Relaxed structures: P21/m PbTi3O7(100) on Cmcm Ta3N5(001)

1 cell of PbTi3O7(100) on 2 of Ta3N5(001), with [010] along [100]; the film is strained by +1.7% and −4.5% in the plane and +1.0% along its normal. The learned potential PET-MAD placed the film on the substrate, for up to three pairs of terminations. DFT then relaxed up to 6 Å on each side of the interface, with the rest of the substrate held and the rest of the film rigid, and the same atoms of each slab alone.

The strained slab of P21/m PbTi3O7(100) alone (42 O, 6 Pb and 18 Ti atoms), relaxed in r2SCAN+rVV10:
66
Lattice="3.874 0 0 0 10.2404 0 0 0 33.6" pbc="T T F"
Pb 1.745 0.075 7.023
O 0.21 1.844 7.327
O 3.852 9.395 8.013
O 0.073 4.588 8.406
O 1.98 6.754 8.531
Ti 2.015 5.059 8.748
Ti 0.107 2.652 8.859
O 2.02 3 9.233
Ti 3.868 9.398 9.831
O 0.054 1.063 9.92
O 1.95 9.159 9.971
O 0.023 7.505 10.392
Ti 1.942 7.301 10.524
O 1.991 5.311 10.599
O 0.062 3.33 11.239
Ti 1.998 3.588 11.527
Ti 0.056 1.329 11.879
O 1.991 1.688 11.854
O 0.03 9.784 11.912
O 1.972 7.457 12.366
O 1.985 4.095 13.217
Pb 0.047 6.324 13.415
Pb 1.983 9.451 13.611
O 0.046 1.438 13.809
O 0.049 8.285 14.613
Ti 1.982 4.155 15.147
O 1.982 5.932 15.139
O 0.048 3.813 15.206
Ti 0.048 1.861 15.538
O 1.984 2.199 15.85
O 0.045 0.181 16.398
Ti 0.042 8.495 16.449
O 1.985 8.265 16.605
O 0.046 6.613 17.003
O 1.986 4.457 17.209
Ti 1.984 6.383 17.157
O 0.048 2.436 17.755
Ti 1.984 2.778 18.069
O 1.984 0.823 18.404
Ti 0.049 0.483 18.459
O 0.05 8.946 18.468
O 1.982 6.596 18.994
O 1.985 3.201 19.797
Pb 0.047 5.43 19.995
Pb 1.983 8.557 20.191
O 0.046 0.544 20.39
O 0.037 7.425 21.233
O 0.054 2.957 21.745
Ti 1.994 3.311 21.724
O 1.968 5.094 21.687
Ti 0.061 1.058 22.075
O 1.996 1.318 22.366
O 0.05 9.584 23.003
Ti 0.01 7.586 23.08
O 1.963 7.389 23.211
O 0.017 5.727 23.619
O 1.988 3.581 23.68
Ti 1.94 5.491 23.767
O 0.079 1.65 24.386
Ti 2.03 1.994 24.743
Ti 0.072 9.829 24.855
O 0.044 8.132 25.056
O 2.007 0.053 25.197
O 1.924 5.485 25.581
O 2.12 2.809 26.276
Pb 3.708 4.558 26.574
